Relaxed structures from a DFT study of an adlayer of atomic H on Ru(10-15)

They can include metastable forms and reference structures, such as a clean host or a free molecule. Learned potentials proposed many of the starting structures, and made any amorphous part.

A slab (H12Ru80), relaxed in rev-vdW-DF2 with the first 40 atoms held:
92
Lattice="12.5651 0 0 -1.1695 10.7792 0 0 0 22.5" pbc="T T F"
Ru 6.883 0.747 6
Ru 6.591 3.442 6
Ru 6.299 6.136 6
Ru 6.006 8.831 6
Ru 0.308 0.034 6.134
Ru 0.016 2.728 6.134
Ru -0.276 5.423 6.134
Ru -0.569 8.118 6.134
Ru 4.544 1.856 6.804
Ru 4.252 4.551 6.804
Ru 3.96 7.246 6.804
Ru 3.667 9.941 6.804
Ru 10.535 1.143 6.937
Ru 10.242 3.838 6.937
Ru 9.95 6.533 6.937
Ru 9.657 9.227 6.937
Ru 2.498 0.271 7.607
Ru 2.205 2.966 7.607
Ru 1.913 5.661 7.607
Ru 1.621 8.355 7.607
Ru 8.196 2.252 7.741
Ru 7.903 4.947 7.741
Ru 7.611 7.642 7.741
Ru 7.318 10.337 7.741
Ru 0.159 1.381 8.411
Ru -0.134 4.075 8.411
Ru -0.426 6.77 8.411
Ru -0.718 9.465 8.411
Ru 6.149 0.667 8.544
Ru 5.857 3.362 8.544
Ru 5.564 6.057 8.544
Ru 5.272 8.752 8.544
Ru 10.385 2.49 9.214
Ru 10.092 5.185 9.214
Ru 9.8 7.88 9.214
Ru 9.508 10.574 9.214
Ru 3.81 1.777 9.348
Ru 3.518 4.471 9.348
Ru 3.225 7.166 9.348
Ru 2.933 9.861 9.348
Ru 8.35 0.904 10.016
Ru 8.054 3.603 10.011
Ru 7.767 6.296 10.002
Ru 7.469 8.988 10.016
Ru 1.759 0.185 10.112
Ru 1.463 2.886 10.12
Ru 1.174 5.585 10.111
Ru 0.883 8.275 10.122
Ru 5.995 2.015 10.812
Ru 5.699 4.715 10.807
Ru 5.417 7.399 10.798
Ru 5.126 10.098 10.803
Ru 11.971 1.299 10.949
Ru 11.682 3.991 10.944
Ru 11.385 6.688 10.935
Ru 11.091 9.385 10.94
Ru 3.911 0.426 11.625
Ru 3.615 3.122 11.613
Ru 3.33 5.815 11.626
Ru 3.041 8.508 11.633
Ru 9.627 2.419 11.722
Ru 9.332 5.115 11.708
Ru 9.048 7.787 11.708
Ru 8.768 10.477 11.719
Ru 1.579 1.502 12.345
Ru 1.279 4.261 12.343
Ru 0.99 6.916 12.327
Ru 0.701 9.623 12.329
Ru 7.586 0.819 12.525
Ru 7.286 3.529 12.502
Ru 7.014 6.219 12.463
Ru 6.692 8.898 12.5
Ru 11.896 2.656 13.143
Ru 11.607 5.364 13.137
Ru 11.341 8.044 13.14
Ru 11.044 10.724 13.145
H 8.575 2.309 13.23
Ru 4.714 7.324 13.228
Ru 4.391 10.028 13.231
H 7.689 10.35 13.226
Ru 5.294 1.911 13.273
Ru 5.025 4.66 13.271
H 3.879 3.159 13.429
H 1.089 2.847 13.658
H 6.389 0.703 14.098
H 6.142 3.408 14.076
H 5.843 6.078 14.077
H 5.447 8.761 14.104
H 11.478 1.237 14.185
H 11.174 3.948 14.183
H 11.012 6.659 14.252
H 10.749 9.332 14.262

A slab (H12Ru80), relaxed in rev-vdW-DF2 with the first 40 atoms held:
92
Lattice="12.5651 0 0 -1.1695 10.7792 0 0 0 22.5" pbc="T T F"
Ru 6.883 0.747 6
Ru 6.591 3.442 6
Ru 6.299 6.136 6
Ru 6.006 8.831 6
Ru 0.308 0.034 6.134
Ru 0.016 2.728 6.134
Ru -0.276 5.423 6.134
Ru -0.569 8.118 6.134
Ru 4.544 1.856 6.804
Ru 4.252 4.551 6.804
Ru 3.96 7.246 6.804
Ru 3.667 9.941 6.804
Ru 10.535 1.143 6.937
Ru 10.242 3.838 6.937
Ru 9.95 6.533 6.937
Ru 9.657 9.227 6.937
Ru 2.498 0.271 7.607
Ru 2.205 2.966 7.607
Ru 1.913 5.661 7.607
Ru 1.621 8.355 7.607
Ru 8.196 2.252 7.741
Ru 7.903 4.947 7.741
Ru 7.611 7.642 7.741
Ru 7.318 10.337 7.741
Ru 0.159 1.381 8.411
Ru -0.134 4.075 8.411
Ru -0.426 6.77 8.411
Ru -0.718 9.465 8.411
Ru 6.149 0.667 8.544
Ru 5.857 3.362 8.544
Ru 5.564 6.057 8.544
Ru 5.272 8.752 8.544
Ru 10.385 2.49 9.214
Ru 10.092 5.185 9.214
Ru 9.8 7.88 9.214
Ru 9.508 10.574 9.214
Ru 3.81 1.777 9.348
Ru 3.518 4.471 9.348
Ru 3.225 7.166 9.348
Ru 2.933 9.861 9.348
Ru 8.345 0.904 10.018
Ru 8.054 3.6 10.018
Ru 7.764 6.297 10.017
Ru 7.468 8.991 10.019
Ru 1.761 0.191 10.118
Ru 1.465 2.88 10.116
Ru 1.177 5.582 10.118
Ru 0.883 8.278 10.112
Ru 5.997 2.014 10.78
Ru 5.694 4.708 10.769
Ru 5.413 7.406 10.775
Ru 5.11 10.097 10.768
Ru 11.964 1.301 10.935
Ru 11.678 3.991 10.937
Ru 11.387 6.693 10.939
Ru 11.089 9.379 10.941
Ru 3.938 0.423 11.626
Ru 3.662 3.127 11.639
Ru 3.359 5.819 11.621
Ru 3.056 8.51 11.627
Ru 9.629 2.401 11.73
Ru 9.323 5.103 11.724
Ru 9.044 7.803 11.73
Ru 8.751 10.49 11.712
Ru 1.006 6.939 12.347
Ru 0.7 9.616 12.327
Ru 1.557 1.51 12.359
Ru 1.287 4.235 12.372
Ru 7.548 0.812 12.481
Ru 7.263 3.525 12.48
Ru 6.966 6.201 12.481
Ru 6.667 8.911 12.48
Ru 11.889 2.644 13.14
H 2.523 2.986 13.1
Ru 11.583 5.349 13.128
Ru 11.343 8.058 13.139
Ru 11.044 10.739 13.132
H 8.531 2.288 13.231
H 7.934 7.677 13.232
Ru 5.309 1.924 13.276
Ru 5.025 4.652 13.276
Ru 4.699 7.322 13.27
Ru 4.414 10.026 13.267
H 0.806 5.54 13.666
H 11.106 3.937 14.148
H 11.532 1.232 14.219
H 10.869 6.643 14.17
H 10.745 9.35 14.255
H 5.32 3.302 14.437
H 4.622 8.675 14.447
H 5.582 0.596 14.461
H 4.953 6.007 14.468

A slab (H12Ru80), relaxed in rev-vdW-DF2 with the first 40 atoms held:
92
Lattice="12.5651 0 0 -1.1695 10.7792 0 0 0 22.5" pbc="T T F"
Ru 6.883 0.747 6
Ru 6.591 3.442 6
Ru 6.299 6.136 6
Ru 6.006 8.831 6
Ru 0.308 0.034 6.134
Ru 0.016 2.728 6.134
Ru -0.276 5.423 6.134
Ru -0.569 8.118 6.134
Ru 4.544 1.856 6.804
Ru 4.252 4.551 6.804
Ru 3.96 7.246 6.804
Ru 3.667 9.941 6.804
Ru 10.535 1.143 6.937
Ru 10.242 3.838 6.937
Ru 9.95 6.533 6.937
Ru 9.657 9.227 6.937
Ru 2.498 0.271 7.607
Ru 2.205 2.966 7.607
Ru 1.913 5.661 7.607
Ru 1.621 8.355 7.607
Ru 8.196 2.252 7.741
Ru 7.903 4.947 7.741
Ru 7.611 7.642 7.741
Ru 7.318 10.337 7.741
Ru 0.159 1.381 8.411
Ru -0.134 4.075 8.411
Ru -0.426 6.77 8.411
Ru -0.718 9.465 8.411
Ru 6.149 0.667 8.544
Ru 5.857 3.362 8.544
Ru 5.564 6.057 8.544
Ru 5.272 8.752 8.544
Ru 10.385 2.49 9.214
Ru 10.092 5.185 9.214
Ru 9.8 7.88 9.214
Ru 9.508 10.574 9.214
Ru 3.81 1.777 9.348
Ru 3.518 4.471 9.348
Ru 3.225 7.166 9.348
Ru 2.933 9.861 9.348
Ru 8.351 0.902 10.006
Ru 8.057 3.607 10.008
Ru 7.766 6.293 10.017
Ru 7.476 8.994 10.017
Ru 1.759 0.191 10.122
Ru 1.466 2.886 10.121
Ru 1.17 5.584 10.115
Ru 0.883 8.266 10.11
Ru 6.001 2.016 10.8
Ru 5.706 4.707 10.802
Ru 5.42 7.405 10.802
Ru 5.123 10.102 10.802
Ru 11.68 3.986 10.947
Ru 11.378 6.694 10.934
Ru 11.095 9.379 10.935
Ru 11.974 1.305 10.952
Ru 3.926 0.432 11.618
Ru 3.635 3.115 11.619
Ru 3.329 5.814 11.624
Ru 3.037 8.509 11.626
Ru 9.598 2.409 11.711
Ru 9.336 5.104 11.711
Ru 9.049 7.793 11.725
Ru 8.742 10.493 11.726
Ru 1.307 4.254 12.342
Ru 0.977 6.911 12.329
Ru 0.719 9.608 12.338
Ru 1.618 1.529 12.374
Ru 7.571 0.81 12.471
Ru 7.275 3.528 12.471
Ru 6.984 6.203 12.499
Ru 6.692 8.918 12.499
Ru 11.642 5.376 13.14
Ru 11.343 8.042 13.139
Ru 11.024 10.7 13.136
Ru 5.309 1.94 13.236
Ru 11.871 2.671 13.193
Ru 4.999 4.637 13.235
Ru 4.689 7.327 13.232
H 7.983 7.68 13.225
Ru 4.415 10.018 13.234
H 10.121 2.511 13.426
H 1.432 0.127 13.648
H 1.067 2.854 13.654
H 6.372 0.686 14.095
H 6.073 3.392 14.1
H 5.755 6.068 14.109
H 5.457 8.781 14.112
H 11.583 1.23 14.23
H 10.606 9.315 14.206
H 11.417 4.001 14.306
H 11.031 6.652 14.258

A slab (H16Ru80), relaxed in rev-vdW-DF2 with the first 40 atoms held:
96
Lattice="12.5651 0 0 -1.1695 10.7792 0 0 0 22.5" pbc="T T F"
Ru 6.883 0.747 6
Ru 6.591 3.442 6
Ru 6.299 6.136 6
Ru 6.006 8.831 6
Ru 0.308 0.034 6.134
Ru 0.016 2.728 6.134
Ru -0.276 5.423 6.134
Ru -0.569 8.118 6.134
Ru 4.544 1.856 6.804
Ru 4.252 4.551 6.804
Ru 3.96 7.246 6.804
Ru 3.667 9.941 6.804
Ru 10.535 1.143 6.937
Ru 10.242 3.838 6.937
Ru 9.95 6.533 6.937
Ru 9.657 9.227 6.937
Ru 2.498 0.271 7.607
Ru 2.205 2.966 7.607
Ru 1.913 5.661 7.607
Ru 1.621 8.355 7.607
Ru 8.196 2.252 7.741
Ru 7.903 4.947 7.741
Ru 7.611 7.642 7.741
Ru 7.318 10.337 7.741
Ru 0.159 1.381 8.411
Ru -0.134 4.075 8.411
Ru -0.426 6.77 8.411
Ru -0.718 9.465 8.411
Ru 6.149 0.667 8.544
Ru 5.857 3.362 8.544
Ru 5.564 6.057 8.544
Ru 5.272 8.752 8.544
Ru 10.385 2.49 9.214
Ru 10.092 5.185 9.214
Ru 9.8 7.88 9.214
Ru 9.508 10.574 9.214
Ru 3.81 1.777 9.348
Ru 3.518 4.471 9.348
Ru 3.225 7.166 9.348
Ru 2.933 9.861 9.348
Ru 8.341 0.906 10.014
Ru 8.05 3.599 10.013
Ru 7.757 6.296 10.011
Ru 7.462 8.989 10.015
Ru 1.762 0.188 10.125
Ru 1.462 2.887 10.127
Ru 1.17 5.579 10.118
Ru 0.88 8.274 10.128
Ru 5.989 2.014 10.771
Ru 5.707 4.711 10.774
Ru 5.407 7.404 10.77
Ru 5.117 10.098 10.775
Ru 11.963 1.293 10.949
Ru 11.671 3.986 10.943
Ru 11.377 6.694 10.943
Ru 11.085 9.386 10.949
Ru 3.936 0.433 11.62
Ru 3.631 3.115 11.612
Ru 3.327 5.815 11.617
Ru 3.058 8.512 11.626
Ru 9.588 2.403 11.722
Ru 9.301 5.1 11.726
Ru 9.004 7.794 11.722
Ru 8.71 10.488 11.72
Ru 1.607 1.531 12.364
Ru 1.287 4.263 12.353
Ru 1.003 6.889 12.351
Ru 0.733 9.626 12.363
Ru 7.507 0.829 12.469
Ru 7.24 3.497 12.491
Ru 6.944 6.223 12.489
Ru 6.632 8.887 12.472
Ru 11.62 5.35 13.142
Ru 11.908 2.67 13.186
Ru 11.329 8.028 13.187
Ru 11.026 10.737 13.19
Ru 5.264 1.927 13.276
Ru 4.963 4.629 13.28
Ru 4.675 7.333 13.272
Ru 4.405 10.021 13.277
H 10.156 2.483 13.426
H 9.833 5.157 13.42
H 9.577 7.836 13.424
H 9.274 10.547 13.422
H 1.377 0.15 13.675
H 1.087 2.86 13.657
H 0.509 8.216 13.657
H 6.769 4.824 13.782
H 11.732 1.282 14.318
H 11.537 3.983 14.337
H 11.25 6.666 14.338
H 10.864 9.346 14.321
H 4.821 3.247 14.416
H 4.53 5.949 14.413
H 5.378 0.58 14.463
H 4.527 8.674 14.462

A slab (H16Ru80), relaxed in rev-vdW-DF2 with the first 40 atoms held:
96
Lattice="12.5651 0 0 -1.1695 10.7792 0 0 0 22.5" pbc="T T F"
Ru 6.883 0.747 6
Ru 6.591 3.442 6
Ru 6.299 6.136 6
Ru 6.006 8.831 6
Ru 0.308 0.034 6.134
Ru 0.016 2.728 6.134
Ru -0.276 5.423 6.134
Ru -0.569 8.118 6.134
Ru 4.544 1.856 6.804
Ru 4.252 4.551 6.804
Ru 3.96 7.246 6.804
Ru 3.667 9.941 6.804
Ru 10.535 1.143 6.937
Ru 10.242 3.838 6.937
Ru 9.95 6.533 6.937
Ru 9.657 9.227 6.937
Ru 2.498 0.271 7.607
Ru 2.205 2.966 7.607
Ru 1.913 5.661 7.607
Ru 1.621 8.355 7.607
Ru 8.196 2.252 7.741
Ru 7.903 4.947 7.741
Ru 7.611 7.642 7.741
Ru 7.318 10.337 7.741
Ru 0.159 1.381 8.411
Ru -0.134 4.075 8.411
Ru -0.426 6.77 8.411
Ru -0.718 9.465 8.411
Ru 6.149 0.667 8.544
Ru 5.857 3.362 8.544
Ru 5.564 6.057 8.544
Ru 5.272 8.752 8.544
Ru 10.385 2.49 9.214
Ru 10.092 5.185 9.214
Ru 9.8 7.88 9.214
Ru 9.508 10.574 9.214
Ru 3.81 1.777 9.348
Ru 3.518 4.471 9.348
Ru 3.225 7.166 9.348
Ru 2.933 9.861 9.348
Ru 8.344 0.905 10.004
Ru 8.054 3.597 9.999
Ru 7.76 6.296 10
Ru 7.467 8.991 10.002
Ru 1.758 0.193 10.116
Ru 1.467 2.882 10.108
Ru 1.174 5.58 10.114
Ru 0.882 8.278 10.11
Ru 5.997 2.014 10.819
Ru 5.696 4.708 10.807
Ru 5.402 7.404 10.802
Ru 5.111 10.098 10.807
Ru 11.964 1.298 10.944
Ru 11.678 3.997 10.947
Ru 11.393 6.693 10.945
Ru 11.095 9.378 10.944
Ru 3.896 0.427 11.62
Ru 3.601 3.12 11.624
Ru 3.32 5.814 11.613
Ru 3.021 8.505 11.622
Ru 9.63 2.403 11.709
Ru 9.335 5.088 11.718
Ru 9.065 7.803 11.738
Ru 8.762 10.506 11.714
Ru 1.532 1.537 12.328
Ru 1.258 4.204 12.339
Ru 0.974 6.949 12.342
Ru 0.672 9.606 12.324
Ru 7.596 0.824 12.492
Ru 7.308 3.521 12.488
Ru 6.994 6.203 12.491
Ru 6.7 8.918 12.492
H 8.815 6.382 12.962
H 8.515 9.126 12.966
Ru 11.896 2.642 13.144
Ru 11.596 5.346 13.149
Ru 11.049 10.748 13.149
H 8.586 2.297 13.232
Ru 11.349 8.059 13.154
Ru 5.302 1.94 13.3
Ru 5.036 4.633 13.293
Ru 4.751 7.332 13.284
Ru 4.445 10.031 13.292
H 4.166 0.459 13.479
H 3.871 3.146 13.479
H 3.612 5.836 13.469
H 3.298 8.54 13.468
H 0.787 5.532 13.667
H 6.468 0.694 14.069
H 6.179 3.407 14.065
H 5.897 6.087 14.081
H 5.597 8.794 14.081
H 11.186 3.941 14.203
H 10.978 6.654 14.239
H 11.626 1.248 14.276
H 10.847 9.364 14.302

A slab (H16Ru80), relaxed in rev-vdW-DF2 with the first 40 atoms held:
96
Lattice="12.5651 0 0 -1.1695 10.7792 0 0 0 22.5" pbc="T T F"
Ru 6.883 0.747 6
Ru 6.591 3.442 6
Ru 6.299 6.136 6
Ru 6.006 8.831 6
Ru 0.308 0.034 6.134
Ru 0.016 2.728 6.134
Ru -0.276 5.423 6.134
Ru -0.569 8.118 6.134
Ru 4.544 1.856 6.804
Ru 4.252 4.551 6.804
Ru 3.96 7.246 6.804
Ru 3.667 9.941 6.804
Ru 10.535 1.143 6.937
Ru 10.242 3.838 6.937
Ru 9.95 6.533 6.937
Ru 9.657 9.227 6.937
Ru 2.498 0.271 7.607
Ru 2.205 2.966 7.607
Ru 1.913 5.661 7.607
Ru 1.621 8.355 7.607
Ru 8.196 2.252 7.741
Ru 7.903 4.947 7.741
Ru 7.611 7.642 7.741
Ru 7.318 10.337 7.741
Ru 0.159 1.381 8.411
Ru -0.134 4.075 8.411
Ru -0.426 6.77 8.411
Ru -0.718 9.465 8.411
Ru 6.149 0.667 8.544
Ru 5.857 3.362 8.544
Ru 5.564 6.057 8.544
Ru 5.272 8.752 8.544
Ru 10.385 2.49 9.214
Ru 10.092 5.185 9.214
Ru 9.8 7.88 9.214
Ru 9.508 10.574 9.214
Ru 3.81 1.777 9.348
Ru 3.518 4.471 9.348
Ru 3.225 7.166 9.348
Ru 2.933 9.861 9.348
Ru 8.347 0.906 10.005
Ru 8.056 3.604 10.008
Ru 7.764 6.295 10.006
Ru 7.47 8.989 10.007
Ru 1.754 0.189 10.126
Ru 1.457 2.886 10.127
Ru 1.169 5.58 10.119
Ru 0.877 8.271 10.128
Ru 6.002 2.017 10.813
Ru 5.709 4.713 10.804
Ru 5.419 7.404 10.805
Ru 5.122 10.098 10.807
Ru 11.963 1.294 10.946
Ru 11.673 3.986 10.941
Ru 11.379 6.694 10.941
Ru 11.087 9.384 10.948
Ru 3.923 0.409 11.612
Ru 3.626 3.133 11.616
Ru 3.322 5.808 11.628
Ru 3.04 8.52 11.623
Ru 9.591 2.405 11.715
Ru 9.3 5.101 11.729
Ru 9.009 7.792 11.716
Ru 8.713 10.487 11.714
Ru 1.594 1.529 12.387
Ru 1.276 4.274 12.353
Ru 1.002 6.888 12.351
Ru 0.723 9.613 12.365
Ru 7.562 0.816 12.473
Ru 7.27 3.52 12.476
Ru 6.966 6.208 12.475
Ru 6.673 8.907 12.476
H 3.409 1.749 13.013
Ru 11.611 5.349 13.144
Ru 11.894 2.674 13.187
Ru 5.004 4.647 13.239
Ru 4.694 7.325 13.231
Ru 11.322 8.026 13.189
Ru 4.424 10.012 13.245
Ru 11.009 10.73 13.189
Ru 5.315 1.941 13.259
H 10.14 2.487 13.422
H 9.808 5.156 13.423
H 9.568 7.832 13.422
H 9.256 10.537 13.422
H 1.353 0.145 13.678
H 1.063 2.86 13.665
H 0.504 8.213 13.66
H 6.393 0.706 14.098
H 6.095 3.382 14.099
H 5.786 6.09 14.1
H 5.489 8.763 14.104
H 11.707 1.28 14.309
H 11.512 3.983 14.339
H 11.234 6.665 14.34
H 10.84 9.339 14.321

A slab (H16Ru80), relaxed in rev-vdW-DF2 with the first 40 atoms held:
96
Lattice="12.5651 0 0 -1.1695 10.7792 0 0 0 22.5" pbc="T T F"
Ru 6.883 0.747 6
Ru 6.591 3.442 6
Ru 6.299 6.136 6
Ru 6.006 8.831 6
Ru 0.308 0.034 6.134
Ru 0.016 2.728 6.134
Ru -0.276 5.423 6.134
Ru -0.569 8.118 6.134
Ru 4.544 1.856 6.804
Ru 4.252 4.551 6.804
Ru 3.96 7.246 6.804
Ru 3.667 9.941 6.804
Ru 10.535 1.143 6.937
Ru 10.242 3.838 6.937
Ru 9.95 6.533 6.937
Ru 9.657 9.227 6.937
Ru 2.498 0.271 7.607
Ru 2.205 2.966 7.607
Ru 1.913 5.661 7.607
Ru 1.621 8.355 7.607
Ru 8.196 2.252 7.741
Ru 7.903 4.947 7.741
Ru 7.611 7.642 7.741
Ru 7.318 10.337 7.741
Ru 0.159 1.381 8.411
Ru -0.134 4.075 8.411
Ru -0.426 6.77 8.411
Ru -0.718 9.465 8.411
Ru 6.149 0.667 8.544
Ru 5.857 3.362 8.544
Ru 5.564 6.057 8.544
Ru 5.272 8.752 8.544
Ru 10.385 2.49 9.214
Ru 10.092 5.185 9.214
Ru 9.8 7.88 9.214
Ru 9.508 10.574 9.214
Ru 3.81 1.777 9.348
Ru 3.518 4.471 9.348
Ru 3.225 7.166 9.348
Ru 2.933 9.861 9.348
Ru 8.345 0.906 10.004
Ru 8.052 3.598 10.002
Ru 7.761 6.295 10.006
Ru 7.469 8.992 10.003
Ru 1.762 0.198 10.113
Ru 1.466 2.877 10.113
Ru 1.175 5.58 10.112
Ru 0.881 8.278 10.116
Ru 5.993 2.01 10.798
Ru 5.699 4.708 10.82
Ru 5.405 7.403 10.822
Ru 5.114 10.103 10.799
Ru 11.976 1.298 10.937
Ru 11.679 3.993 10.942
Ru 11.094 9.383 10.942
Ru 11.391 6.691 10.952
Ru 3.917 0.421 11.624
Ru 3.604 3.118 11.623
Ru 3.318 5.817 11.608
Ru 3.027 8.509 11.617
Ru 9.641 2.417 11.716
Ru 9.33 5.084 11.717
Ru 9.035 7.813 11.72
Ru 8.764 10.486 11.72
Ru 1.558 1.52 12.33
Ru 1.255 4.209 12.338
Ru 0.683 9.645 12.342
Ru 0.978 6.921 12.366
Ru 7.58 0.823 12.49
Ru 7.292 3.513 12.492
Ru 7.027 6.215 12.519
Ru 6.71 8.915 12.492
H 9.388 1.024 12.965
Ru 11.919 2.652 13.145
Ru 11.569 5.319 13.143
Ru 11.281 8.066 13.143
Ru 11.042 10.743 13.145
H 8.295 4.962 13.24
H 7.997 7.712 13.24
Ru 5.31 1.92 13.253
Ru 5.013 4.636 13.306
Ru 4.726 7.327 13.31
Ru 4.434 10.045 13.256
H 3.868 3.161 13.464
H 3.589 5.846 13.471
H 3.306 8.524 13.46
H 0.792 5.521 13.656
H 0.503 8.254 13.652
H 6.418 0.697 14.092
H 6.153 3.402 14.069
H 5.879 6.092 14.077
H 10.777 6.627 14.121
H 5.572 8.776 14.073
H 11.169 3.909 14.209
H 10.598 9.353 14.217
H 11.709 1.269 14.293

A slab (H20Ru80), relaxed in rev-vdW-DF2 with the first 40 atoms held:
100
Lattice="12.5651 0 0 -1.1695 10.7792 0 0 0 22.5" pbc="T T F"
Ru 6.883 0.747 6
Ru 6.591 3.442 6
Ru 6.299 6.136 6
Ru 6.006 8.831 6
Ru 0.308 0.034 6.134
Ru 0.016 2.728 6.134
Ru -0.276 5.423 6.134
Ru -0.569 8.118 6.134
Ru 4.544 1.856 6.804
Ru 4.252 4.551 6.804
Ru 3.96 7.246 6.804
Ru 3.667 9.941 6.804
Ru 10.535 1.143 6.937
Ru 10.242 3.838 6.937
Ru 9.95 6.533 6.937
Ru 9.657 9.227 6.937
Ru 2.498 0.271 7.607
Ru 2.205 2.966 7.607
Ru 1.913 5.661 7.607
Ru 1.621 8.355 7.607
Ru 8.196 2.252 7.741
Ru 7.903 4.947 7.741
Ru 7.611 7.642 7.741
Ru 7.318 10.337 7.741
Ru 0.159 1.381 8.411
Ru -0.134 4.075 8.411
Ru -0.426 6.77 8.411
Ru -0.718 9.465 8.411
Ru 6.149 0.667 8.544
Ru 5.857 3.362 8.544
Ru 5.564 6.057 8.544
Ru 5.272 8.752 8.544
Ru 10.385 2.49 9.214
Ru 10.092 5.185 9.214
Ru 9.8 7.88 9.214
Ru 9.508 10.574 9.214
Ru 3.81 1.777 9.348
Ru 3.518 4.471 9.348
Ru 3.225 7.166 9.348
Ru 2.933 9.861 9.348
Ru 8.336 0.904 10.005
Ru 8.046 3.603 10.008
Ru 7.753 6.291 10.005
Ru 7.46 8.987 10.003
Ru 1.756 0.19 10.127
Ru 1.464 2.886 10.126
Ru 1.175 5.581 10.127
Ru 0.882 8.273 10.127
Ru 5.994 2.016 10.778
Ru 5.693 4.708 10.763
Ru 5.411 7.401 10.768
Ru 5.115 10.099 10.771
Ru 11.963 1.299 10.947
Ru 11.669 3.994 10.947
Ru 11.38 6.687 10.948
Ru 11.087 9.38 10.949
Ru 3.923 0.399 11.606
Ru 3.63 3.147 11.608
Ru 3.34 5.808 11.62
Ru 3.037 8.519 11.61
Ru 9.588 2.405 11.71
Ru 9.293 5.098 11.716
Ru 9.004 7.79 11.709
Ru 8.712 10.486 11.708
Ru 1.585 1.535 12.382
Ru 1.296 4.24 12.363
Ru 1.012 6.926 12.365
Ru 0.712 9.611 12.366
Ru 7.558 0.803 12.502
Ru 7.239 3.542 12.477
Ru 6.936 6.188 12.483
Ru 6.669 8.908 12.506
H 3.445 1.752 13.046
Ru 11.884 2.656 13.186
Ru 11.594 5.347 13.189
Ru 11.304 8.041 13.188
Ru 11.006 10.732 13.186
Ru 5.272 1.945 13.314
Ru 4.966 4.639 13.279
Ru 4.663 7.312 13.277
Ru 4.374 10.007 13.287
H 10.14 2.463 13.419
H 9.846 5.158 13.425
H 9.562 7.851 13.418
H 9.265 10.545 13.42
H 1.357 0.145 13.671
H 1.062 2.846 13.671
H 0.785 5.538 13.667
H 0.492 8.232 13.67
H 7.046 2.142 13.788
H 6.508 7.508 13.77
H 6.231 10.209 13.782
H 11.707 1.27 14.32
H 11.416 3.966 14.328
H 11.13 6.661 14.328
H 10.831 9.352 14.327
H 5.106 0.552 14.43
H 4.497 5.943 14.424
H 4.098 8.61 14.383
H 4.908 3.275 14.458

A slab (H20Ru80), relaxed in rev-vdW-DF2 with the first 40 atoms held:
100
Lattice="12.5651 0 0 -1.1695 10.7792 0 0 0 22.5" pbc="T T F"
Ru 6.883 0.747 6
Ru 6.591 3.442 6
Ru 6.299 6.136 6
Ru 6.006 8.831 6
Ru 0.308 0.034 6.134
Ru 0.016 2.728 6.134
Ru -0.276 5.423 6.134
Ru -0.569 8.118 6.134
Ru 4.544 1.856 6.804
Ru 4.252 4.551 6.804
Ru 3.96 7.246 6.804
Ru 3.667 9.941 6.804
Ru 10.535 1.143 6.937
Ru 10.242 3.838 6.937
Ru 9.95 6.533 6.937
Ru 9.657 9.227 6.937
Ru 2.498 0.271 7.607
Ru 2.205 2.966 7.607
Ru 1.913 5.661 7.607
Ru 1.621 8.355 7.607
Ru 8.196 2.252 7.741
Ru 7.903 4.947 7.741
Ru 7.611 7.642 7.741
Ru 7.318 10.337 7.741
Ru 0.159 1.381 8.411
Ru -0.134 4.075 8.411
Ru -0.426 6.77 8.411
Ru -0.718 9.465 8.411
Ru 6.149 0.667 8.544
Ru 5.857 3.362 8.544
Ru 5.564 6.057 8.544
Ru 5.272 8.752 8.544
Ru 10.385 2.49 9.214
Ru 10.092 5.185 9.214
Ru 9.8 7.88 9.214
Ru 9.508 10.574 9.214
Ru 3.81 1.777 9.348
Ru 3.518 4.471 9.348
Ru 3.225 7.166 9.348
Ru 2.933 9.861 9.348
Ru 8.343 0.9 10.004
Ru 8.046 3.602 10.005
Ru 7.754 6.293 10.015
Ru 7.467 8.994 10.016
Ru 1.755 0.191 10.104
Ru 1.467 2.881 10.114
Ru 1.173 5.579 10.117
Ru 0.889 8.28 10.12
Ru 5.984 2.012 10.8
Ru 5.694 4.701 10.815
Ru 5.406 7.407 10.798
Ru 5.121 10.104 10.804
Ru 11.964 1.306 10.945
Ru 11.092 9.373 10.95
Ru 11.676 3.997 10.962
Ru 11.387 6.689 10.961
Ru 3.89 0.421 11.614
Ru 3.607 3.12 11.602
Ru 3.319 5.813 11.605
Ru 3.045 8.51 11.61
Ru 9.594 2.399 11.704
Ru 9.322 5.096 11.73
Ru 9.038 7.802 11.729
Ru 8.758 10.502 11.714
Ru 1.552 1.498 12.326
Ru 1.295 4.224 12.346
Ru 1.039 6.933 12.348
Ru 0.7 9.655 12.33
Ru 7.576 0.823 12.492
Ru 7.28 3.501 12.493
Ru 6.951 6.212 12.532
Ru 6.693 8.918 12.523
Ru 11.057 10.739 13.148
Ru 11.885 2.623 13.196
H 8.19 4.991 13.2
Ru 11.665 5.361 13.2
H 7.891 7.666 13.212
Ru 11.368 8.075 13.203
H 7.691 10.381 13.24
Ru 5.309 1.937 13.294
Ru 4.992 4.627 13.309
Ru 4.672 7.358 13.266
Ru 4.395 9.992 13.26
H 10.12 2.465 13.411
H 9.966 5.177 13.418
H 9.671 7.872 13.421
H 4.14 0.46 13.455
H 3.863 3.129 13.463
H 3.579 5.834 13.468
H 1.051 2.805 13.669
H 0.823 5.537 13.695
H 0.539 8.269 13.675
H 6.431 0.73 14.067
H 6.162 3.371 14.078
H 5.836 6.07 14.081
H 5.495 8.783 14.104
H 11.685 1.245 14.317
H 11.431 3.969 14.313
H 11.174 6.68 14.327
H 10.867 9.361 14.332
